Relaxed surfaces of Bi2SeS2 (R-3m)

Miller indices refer to the conventional cell with roughly a = 4.1 Å, c = 31.3 Å. A slab's termination, or an adsorbate's site, needn't be the most stable one. Unless it was free, the lattice is the bulk crystal's, which may come from another functional.

A (0001) slab (4 Bi, 4 S and 2 Se atoms), relaxed in r2SCAN+rVV10:
10
Lattice="4.0652 0 0 -2.0326 3.5206 0 0 0 30.6964" pbc="T T F"
S 0 0 7.239
Bi 2.033 1.174 8.637
Se 0 2.347 10.607
Bi 0 0 12.569
S 2.033 1.174 13.972
S 0 2.347 16.725
Bi 0 0 18.127
Se 2.033 1.174 20.09
Bi 0 2.347 22.059
S 0 0 23.457
